Relaxed crystal structures

MgZr5N6 (C2/m), relaxed in PBEsol:
{"group": "C2/m", "cell": {"a": 5.539, "b": 9.606, "c": 5.54, "beta": 109.58}, "sites": [["Mg", "2a", 0, 0, 0], ["Zr", "2d", 0, 0.5, 0.5], ["Zr", "4g", 0, 0.3341, 0], ["Zr", "4h", 0, 0.1632, 0.5], ["N", "4i", 0.2466, 0, 0.7553], ["N", "8j", 0.2481, 0.165, 0.2502]]}
